Relaxed structures from a DFT study of one added water molecule (whole or as two hydroxyls) in amorphous In-Ga-Zn oxide (In:Ga:Zn = 2:1:2)

They can include metastable forms and reference structures, such as a clean host or a free molecule. Learned potentials proposed many of the starting structures, and made any amorphous part.

A periodic cell (Ga14H2In28O92Zn28), relaxed in r2SCAN:
164
Lattice="12.618 0 0 0 12.618 0 0 0 12.618" pbc="T T T"
O 8.635 6.697 0.087
In 1.581 9.296 0.14
O 4.298 10.41 0.098
Zn 5.742 4.244 0.226
Ga 6.886 7.157 0.434
O 4.188 3.134 0.743
O 11.354 6.047 0.685
In 10.585 8.024 0.739
O 7.585 3.658 0.801
O 9.438 9.928 0.772
In 9.562 4.781 0.874
O 2.973 7.898 0.902
O 12.32 0.039 1.08
O 5.591 5.968 1.166
O 12.26 9.399 1.228
Zn 5.212 1.595 1.261
O 1.326 5.224 1.445
O 6.548 8.664 1.422
O 7.02 11.565 1.53
Ga 8.117 0.469 1.612
In 10.906 11.224 1.642
Zn 12.172 1.993 1.65
O 1.54 2.153 1.677
Ga 7.833 9.925 1.748
Zn 2.681 3.76 1.83
In 2.105 0.037 1.929
In 4.286 9.321 1.873
O 2.173 10.473 1.91
O 11.026 3.508 1.955
Zn 12.213 5.123 2.31
O 6.843 1.563 2.37
Zn 2.428 6.615 2.403
O 4.211 0.451 2.497
O 9.578 0.025 2.625
Ga 7.519 3.362 2.723
O 8.658 5.056 2.769
O 10.301 7.707 2.791
H 10.72 1.001 3.146
Zn 5.757 11.876 3.073
O 3.398 4.933 3.205
Zn 5.317 5.588 3.225
In 0.734 9.501 3.164
O 3.966 7.718 3.367
O 8.539 9.823 3.442
O 11.484 1.452 3.616
O 1.015 7.423 3.553
O 5.173 10.099 3.591
H 0.783 1.106 3.693
Ga 9.645 6.246 3.702
O 11.598 10.673 3.665
O 6.153 3.903 3.842
O 1.19 0.252 3.913
Zn 10.552 3.257 4.011
O 11.259 5.352 4.049
O 8.627 2.6 4.143
Zn 4.469 1.403 4.238
Zn 8.71 0.635 4.403
O 6.322 6.776 4.395
In 10.287 9.069 4.379
Ga 5.42 8.416 4.482
O 7.157 12.027 4.612
Ga 2.878 4.365 4.884
Zn 2.736 7.784 4.951
O 1.708 9.827 4.96
Ga 7.814 10.358 5.039
In 11.873 12.382 5.014
O 1.06 4.459 5.137
O 3.683 12.457 5.134
In 0.056 6.438 5.241
O 3.246 2.611 5.289
O 9.225 7.153 5.272
O 5.765 1.636 5.734
In 7.146 3.252 5.658
O 6.849 8.988 5.683
O 9.987 0.316 5.806
Zn 2.213 0.837 5.819
Ga 7.491 6.815 5.831
O 3.619 5.657 5.95
O 11.595 8.32 5.866
In 3.459 10.601 5.862
O 10.811 3.312 6.017
O 4.234 8.632 5.957
O 9.385 10.08 6.054
Zn 6.162 12.423 6.276
O 8.129 5.01 6.382
O 1.525 7.411 6.42
O 0.375 1.141 6.478
In 0.184 3.405 6.695
In 0.644 9.348 6.799
O 12.11 11.195 6.843
Zn 10.001 1.909 7.124
In 10.086 5.104 7.054
Zn 5.14 5.67 7.073
O 5.1 11.041 7.141
In 4.409 2.487 7.204
O 12.151 5.524 7.172
Zn 5.644 9.066 7.289
Zn 9.54 11.649 7.326
O 8.092 2.218 7.406
O 6.474 7.027 7.362
O 5.917 3.946 7.479
Zn 2.565 6.176 7.516
In 10.233 8.724 7.602
O 7.569 12.016 7.644
O 3.057 0.904 7.725
O 2.231 10.374 7.658
Ga 12.417 0.042 7.954
O 2.882 3.712 8.167
O 10.645 0.419 8.438
O 10.143 6.809 8.413
Zn 4.42 12.263 8.447
Ga 7.452 1.011 8.692
O 0.077 2.79 8.661
O 9.903 3.81 8.719
In 7.75 4.015 8.734
Ga 12.217 6.582 8.749
O 12.232 8.536 8.654
O 5.56 1.231 8.776
O 4.24 6.277 8.878
O 9.391 10.09 8.886
In 1.898 1.954 9.119
O 1.456 6.35 9.072
Zn 7.506 10.588 9.089
O 6.112 9.094 9.159
In 6.138 6.98 9.516
O 0.909 12.6 9.46
In 2.226 10.675 9.646
O 7.783 5.804 9.813
O 8.328 0.036 10.017
In 3.521 4.586 9.981
O 7.423 2.499 10.146
O 4.094 11.462 10.163
Ga 10.119 0.202 10.284
In 11.44 3.414 10.287
O 11.705 5.66 10.322
Ga 2.226 7.345 10.389
O 3.141 8.887 10.466
In 9.648 6.263 10.602
Zn 12.034 9.064 10.565
In 5.352 2.202 10.67
O 3.197 2.458 10.66
O 5.386 4.291 10.905
O 11.286 1.415 11.039
In 5.217 9.642 11.014
Zn 9.3 10.002 11.142
O 10.359 8.285 11.218
O 0.798 10.434 11.174
O 7.302 10.427 11.159
O 10.8 11.337 11.165
O 0.631 3.547 11.55
O 9.746 4.11 11.521
O 2.773 5.873 11.455
O 0.735 7.707 11.527
O 5.711 7.536 11.565
In 0.061 12.441 11.592
Zn 7.244 12.274 11.729
Zn 8.445 2.639 11.813
Zn 3.918 12.194 11.997
O 5.55 0.693 12.087
In 0.502 5.579 12.093
Zn 2.044 2.355 12.299
O 2.14 0.277 12.358
O 8.594 0.859 12.537
Zn 4.154 6.664 12.563

A periodic cell (Ga14H2In28O92Zn28), relaxed in HSE06:
164
Lattice="12.618 0 0 0 12.618 0 0 0 12.618" pbc="T T T"
O 8.634 6.675 0.075
O 4.333 10.4 0.089
Zn 5.744 4.241 0.245
In 1.538 9.282 0.162
Ga 6.89 7.15 0.415
O 11.35 6.051 0.686
In 10.584 8.021 0.737
O 4.203 3.136 0.784
O 7.595 3.658 0.819
O 9.455 9.937 0.77
In 9.568 4.781 0.878
O 2.963 7.909 0.883
O 12.275 0.032 1.054
O 5.586 5.979 1.149
O 12.252 9.394 1.244
Zn 5.222 1.587 1.27
O 1.33 5.235 1.448
O 6.573 8.659 1.389
O 7.042 11.563 1.519
Ga 8.128 0.466 1.606
Zn 12.166 1.984 1.643
O 1.539 2.145 1.679
Ga 7.84 9.92 1.736
In 10.903 11.219 1.667
Zn 2.683 3.762 1.85
In 4.281 9.315 1.848
In 2.127 0.042 1.942
O 2.158 10.478 1.903
O 11.033 3.51 1.962
Zn 12.21 5.124 2.307
O 6.864 1.557 2.372
Zn 2.42 6.625 2.413
O 4.219 0.449 2.511
O 9.585 0.027 2.62
Ga 7.534 3.355 2.734
O 8.692 5.039 2.775
O 10.3 7.71 2.78
Zn 5.772 11.862 3.054
H 10.725 0.998 3.156
O 3.386 4.935 3.238
Zn 5.315 5.569 3.227
In 0.733 9.519 3.171
O 3.93 7.75 3.355
O 8.557 9.833 3.423
O 5.207 10.078 3.529
O 11.482 1.448 3.624
O 1.003 7.447 3.564
H 0.731 1.082 3.659
Ga 9.657 6.249 3.7
O 11.597 10.667 3.671
O 1.164 0.248 3.889
O 6.18 3.904 3.854
Zn 10.547 3.262 4.014
O 11.272 5.367 4.058
O 8.627 2.59 4.161
Zn 4.465 1.389 4.268
Zn 8.707 0.619 4.385
O 6.287 6.789 4.385
In 10.283 9.059 4.373
Ga 5.392 8.428 4.468
O 7.155 12.011 4.613
Ga 2.879 4.377 4.923
Zn 2.692 7.869 4.926
O 1.695 9.839 4.97
Ga 7.814 10.34 5.013
In 11.877 12.377 5.014
O 3.635 12.447 5.126
O 1.065 4.466 5.186
O 9.198 7.186 5.231
O 3.261 2.622 5.31
In 0.055 6.438 5.254
In 7.16 3.254 5.671
O 6.828 8.995 5.658
O 9.987 0.284 5.785
Zn 2.205 0.877 5.821
O 5.777 1.636 5.752
Ga 7.479 6.819 5.799
O 11.582 8.319 5.865
O 4.214 8.672 5.94
In 3.423 10.627 5.915
O 10.803 3.313 6.037
O 3.634 5.64 5.994
O 9.375 10.059 6.04
O 8.148 5.024 6.327
Zn 6.181 12.416 6.281
O 1.514 7.43 6.409
O 0.368 1.157 6.485
In 0.159 3.42 6.716
In 0.62 9.346 6.801
O 12.132 11.205 6.822
Zn 9.994 1.863 7.07
In 10.065 5.092 7.088
Zn 5.167 5.644 7.095
O 5.088 11.058 7.145
In 4.432 2.483 7.216
O 12.119 5.536 7.172
O 6.483 7.031 7.343
Zn 5.641 9.076 7.268
Zn 9.536 11.624 7.318
O 8.112 2.224 7.428
O 5.959 3.928 7.489
Zn 2.604 6.267 7.522
In 10.218 8.703 7.586
O 3.065 0.909 7.726
O 2.199 10.36 7.678
O 7.572 12.026 7.655
Ga 12.437 0.035 7.947
O 2.946 3.679 8.21
O 10.664 0.411 8.408
O 10.127 6.812 8.413
Zn 4.421 12.272 8.463
O 12.211 8.536 8.648
Ga 7.459 1.014 8.703
O 0.115 2.831 8.68
Ga 12.213 6.585 8.749
O 5.567 1.231 8.79
O 9.889 3.854 8.768
In 7.749 3.997 8.778
O 9.392 10.08 8.85
O 4.273 6.268 8.882
In 1.916 1.953 9.116
O 1.456 6.385 9.056
O 6.107 9.098 9.145
Zn 7.517 10.583 9.087
In 6.158 7 9.493
O 0.918 12.6 9.455
In 2.231 10.653 9.659
O 7.78 5.808 9.807
O 8.354 0.048 10.013
In 3.544 4.59 9.987
Ga 10.147 0.185 10.242
O 7.407 2.489 10.166
O 4.082 11.45 10.164
In 11.447 3.412 10.302
O 11.704 5.666 10.321
Ga 2.204 7.348 10.403
O 3.149 8.87 10.441
In 9.649 6.247 10.597
Zn 12.006 9.091 10.552
In 5.332 2.189 10.677
O 3.179 2.449 10.681
O 5.377 4.257 10.922
O 11.305 1.395 11.006
In 5.219 9.633 11.002
O 7.302 10.435 11.139
O 10.83 11.308 11.095
O 10.348 8.277 11.228
Zn 9.299 10.002 11.154
O 0.814 10.426 11.183
O 2.77 5.87 11.439
O 9.758 4.103 11.538
O 5.723 7.538 11.541
O 0.723 7.703 11.537
O 0.594 3.556 11.59
In 0.06 12.423 11.589
Zn 7.252 12.284 11.72
Zn 8.444 2.638 11.826
Zn 3.912 12.177 11.999
O 5.541 0.692 12.086
In 0.491 5.58 12.104
Zn 2.021 2.345 12.304
O 2.131 0.259 12.383
O 8.598 0.856 12.539
Zn 4.155 6.685 12.539

A periodic cell (Ga14H2In28O92Zn28), relaxed in r2SCAN:
164
Lattice="12.618 0 0 0 12.618 0 0 0 12.618" pbc="T T T"
Zn 5.751 4.335 0.057
In 1.693 9.375 0.114
H 10.549 2.236 0.211
Ga 6.872 7.229 0.286
In 9.45 4.846 0.648
O 4.357 3.147 0.671
O 7.531 3.753 0.664
In 10.733 7.932 0.698
O 9.55 9.811 0.718
O 11.375 5.838 0.769
O 3.002 7.893 0.859
O 10.103 2.693 0.956
O 12.329 12.545 0.997
O 5.62 6.029 1.068
Zn 5.378 1.624 1.177
O 12.401 9.296 1.218
O 6.562 8.73 1.282
O 7.251 11.595 1.337
Ga 8.42 0.517 1.401
O 1.416 5.128 1.442
Ga 7.933 9.897 1.643
In 10.992 11.129 1.606
O 1.966 1.879 1.682
H 10.875 2.827 1.773
Zn 2.834 3.655 1.762
In 4.349 9.325 1.794
O 2.289 10.456 2.053
Zn 0.069 1.446 2.196
O 7.107 1.566 2.156
Zn 2.496 6.579 2.326
Zn 12.354 4.893 2.387
O 9.757 0.011 2.507
O 4.547 0.46 2.5
Ga 7.641 3.331 2.614
In 2.447 12.529 2.63
O 11.719 3.03 2.671
O 8.907 4.87 2.677
O 10.337 7.658 2.718
Zn 6.078 11.892 2.928
O 3.484 4.902 3.147
Zn 5.399 5.591 3.123
In 0.78 9.432 3.18
O 4.08 7.709 3.272
O 8.546 9.762 3.375
O 5.311 10.16 3.434
Ga 9.732 6.186 3.612
O 1.205 7.412 3.614
O 11.56 10.503 3.607
O 6.276 3.894 3.734
O 0.706 0.427 3.768
O 8.714 2.57 4.127
O 11.335 5.368 4.069
Zn 9.002 0.604 4.235
Zn 4.541 1.391 4.21
Zn 10.568 3.289 4.184
O 6.382 6.815 4.287
Ga 5.499 8.496 4.364
In 10.271 8.971 4.352
O 7.343 12.079 4.507
O 3.252 12.466 4.687
Ga 2.907 4.348 4.809
Zn 2.962 7.492 4.934
O 1.335 10.269 5.021
Ga 7.882 10.378 4.97
O 1.113 4.463 5.147
In 12.061 12.047 5.065
O 3.278 2.597 5.215
O 9.239 7.099 5.167
In 0.125 6.448 5.251
In 7.189 3.193 5.575
O 6.848 9.065 5.615
O 10.226 0.316 5.68
Zn 2.058 0.973 5.703
O 5.756 1.591 5.68
Ga 7.511 6.762 5.744
O 3.627 5.707 5.847
O 4.201 8.773 5.771
In 3.294 10.684 5.761
O 11.612 8.278 5.868
O 9.419 10.067 6.023
O 10.893 3.292 6.069
Zn 6.319 12.427 6.153
O 8.156 4.979 6.312
O 1.612 7.479 6.378
O 0.325 1.104 6.538
In 0.277 3.413 6.746
In 0.649 9.33 6.845
O 5.015 11.189 6.855
In 10.116 5.117 6.998
Zn 5.165 5.628 6.982
O 11.959 11.095 7.026
Zn 5.592 9.204 7.141
Zn 10.033 1.96 7.218
In 4.399 2.455 7.161
O 12.199 5.51 7.156
O 6.44 7.047 7.214
Zn 9.592 11.711 7.201
O 8.08 2.162 7.32
O 5.924 3.908 7.349
Zn 2.619 6.26 7.506
O 7.617 11.958 7.521
O 3.031 0.858 7.582
In 10.285 8.756 7.602
O 2.271 10.353 7.646
Ga 12.264 0.061 7.987
O 2.841 3.663 8.059
Zn 4.4 12.224 8.343
O 10.176 6.796 8.351
O 10.502 0.447 8.487
Ga 7.419 0.96 8.607
O 9.894 3.763 8.607
O 5.53 1.201 8.691
O 0.104 2.767 8.695
In 7.731 3.998 8.662
Ga 12.254 6.539 8.736
O 12.277 8.479 8.655
O 4.257 6.24 8.754
O 6.032 9.171 9.003
O 9.354 9.925 8.975
In 1.912 1.836 9.098
O 1.491 6.315 9.056
Zn 7.539 10.583 9.077
In 6.129 7.054 9.359
O 0.827 12.565 9.398
O 7.755 5.847 9.642
In 2.166 10.726 9.633
In 3.507 4.563 9.881
O 8.148 12.495 9.925
O 7.415 2.445 10.033
O 4.086 11.455 10.066
In 11.416 3.423 10.245
O 11.731 5.636 10.299
Ga 2.198 7.324 10.404
O 3.09 8.88 10.398
Ga 9.868 0.259 10.48
In 9.629 6.286 10.455
In 5.328 2.164 10.613
O 3.196 2.505 10.587
Zn 12.111 8.953 10.576
O 5.416 4.266 10.734
In 5.149 9.658 10.911
O 11.141 1.476 11.064
Zn 9.342 9.917 11.095
O 0.745 10.384 11.148
O 10.44 8.198 11.205
O 7.254 10.289 11.159
O 10.697 11.388 11.192
O 9.626 4.215 11.284
O 2.804 5.831 11.403
O 5.681 7.555 11.426
In 12.593 12.44 11.533
O 0.58 3.488 11.595
O 0.759 7.644 11.587
Zn 8.34 2.702 11.732
Zn 7.122 12.132 11.746
O 2.021 0.311 11.872
Zn 3.783 12.229 11.931
O 5.489 0.635 12.023
In 0.535 5.506 12.112
O 8.604 0.812 12.235
Zn 1.949 2.22 12.267
Zn 4.161 6.673 12.485
O 8.613 6.74 12.591
O 4.101 10.388 12.609

A periodic cell (Ga14H2In28O92Zn28), relaxed in HSE06:
164
Lattice="12.618 0 0 0 12.618 0 0 0 12.618" pbc="T T T"
Zn 5.756 4.32 0.101
In 1.648 9.352 0.122
H 10.561 2.236 0.216
Ga 6.873 7.226 0.281
O 4.365 3.14 0.72
O 7.545 3.749 0.695
In 9.448 4.848 0.656
In 10.72 7.937 0.684
O 9.565 9.834 0.713
O 11.37 5.851 0.756
O 2.987 7.908 0.849
O 10.127 2.703 0.953
O 12.263 12.549 0.959
O 5.61 6.04 1.055
Zn 5.368 1.597 1.196
O 12.394 9.284 1.227
O 6.577 8.729 1.266
O 7.246 11.587 1.345
Ga 8.405 0.504 1.419
O 1.417 5.135 1.433
Ga 7.938 9.897 1.632
In 10.989 11.129 1.639
O 1.956 1.865 1.697
H 10.889 2.836 1.77
Zn 2.827 3.648 1.786
In 4.332 9.328 1.778
O 2.273 10.468 2.035
Zn 0.053 1.432 2.183
O 7.102 1.558 2.179
Zn 2.485 6.584 2.334
Zn 12.348 4.895 2.372
O 4.53 0.456 2.541
O 9.743 12.614 2.52
Ga 7.645 3.319 2.629
O 11.721 3.033 2.672
O 8.957 4.836 2.695
O 10.323 7.66 2.693
In 2.439 12.526 2.664
Zn 6.067 11.877 2.927
Zn 5.387 5.581 3.128
O 3.464 4.896 3.18
In 0.792 9.428 3.179
O 4.049 7.725 3.265
O 8.561 9.77 3.356
O 5.296 10.146 3.404
Ga 9.739 6.194 3.605
O 1.192 7.413 3.623
O 11.572 10.484 3.612
O 0.661 0.366 3.725
O 6.297 3.906 3.748
O 8.704 2.555 4.149
O 11.346 5.388 4.065
Zn 8.972 0.587 4.233
Zn 10.54 3.331 4.162
Zn 4.531 1.391 4.251
O 6.351 6.827 4.281
In 10.274 8.961 4.331
Ga 5.475 8.503 4.353
O 7.325 12.057 4.516
O 3.215 12.471 4.718
Ga 2.905 4.354 4.847
Zn 2.952 7.5 4.946
Ga 7.89 10.361 4.949
O 1.366 10.22 5.014
O 9.215 7.135 5.122
In 12.041 12.043 5.054
O 1.116 4.465 5.2
O 3.292 2.612 5.258
In 0.12 6.446 5.26
In 7.197 3.209 5.589
O 6.83 9.075 5.592
O 10.202 0.272 5.679
O 5.767 1.604 5.706
Ga 7.503 6.769 5.714
Zn 2.09 0.995 5.781
O 4.192 8.787 5.766
In 3.281 10.685 5.782
O 3.637 5.71 5.869
O 11.607 8.273 5.854
O 9.421 10.043 5.993
O 10.858 3.29 6.065
O 8.177 5 6.239
Zn 6.322 12.425 6.163
O 1.6 7.465 6.386
O 0.322 1.125 6.529
In 0.217 3.414 6.743
In 0.645 9.316 6.831
O 4.997 11.2 6.861
In 10.084 5.097 7.03
Zn 5.18 5.628 7.004
O 11.999 11.104 6.987
Zn 10.007 1.839 7.057
O 12.155 5.514 7.15
Zn 5.595 9.212 7.128
In 4.434 2.472 7.193
O 6.461 7.05 7.205
O 8.1 2.179 7.341
Zn 9.593 11.62 7.266
O 5.968 3.916 7.367
Zn 2.627 6.252 7.52
O 7.608 11.976 7.539
O 3.044 0.892 7.616
In 10.276 8.719 7.567
O 2.241 10.356 7.649
Ga 12.306 0.047 7.967
O 2.919 3.673 8.11
O 10.147 6.802 8.347
O 10.542 0.438 8.443
Zn 4.404 12.24 8.354
Ga 7.428 0.975 8.617
O 12.255 8.472 8.635
O 5.539 1.209 8.711
O 0.14 2.821 8.698
O 9.872 3.831 8.662
In 7.736 3.987 8.717
Ga 12.248 6.537 8.728
O 4.283 6.241 8.77
O 9.387 10 8.863
O 1.48 6.333 9.048
O 6.038 9.172 8.997
In 1.922 1.872 9.111
Zn 7.545 10.588 9.073
In 6.143 7.07 9.346
O 0.85 12.578 9.386
O 7.747 5.854 9.65
In 2.174 10.708 9.632
In 3.549 4.57 9.912
O 8.196 12.53 9.92
O 7.403 2.443 10.06
O 4.08 11.44 10.06
In 11.417 3.429 10.244
O 11.722 5.644 10.292
Ga 9.942 0.247 10.364
In 9.63 6.263 10.448
Ga 2.189 7.325 10.399
O 3.097 8.87 10.38
In 5.321 2.155 10.633
O 3.194 2.505 10.61
Zn 12.094 8.957 10.553
O 5.421 4.238 10.776
In 5.157 9.657 10.902
O 11.156 1.47 11.021
Zn 9.35 9.946 11.091
O 7.273 10.315 11.122
O 0.762 10.37 11.141
O 10.739 11.373 11.089
O 10.413 8.207 11.193
O 9.634 4.216 11.305
O 2.807 5.843 11.391
O 5.697 7.568 11.413
In 12.6 12.426 11.523
O 0.562 3.499 11.604
O 0.748 7.637 11.578
Zn 7.152 12.159 11.735
Zn 8.361 2.683 11.754
O 2.008 0.302 11.881
Zn 3.774 12.211 11.926
O 5.481 0.631 12.026
In 0.526 5.507 12.113
O 8.601 0.811 12.271
Zn 1.933 2.21 12.274
Zn 4.163 6.705 12.466
O 8.612 6.729 12.597
O 4.147 10.383 12.601
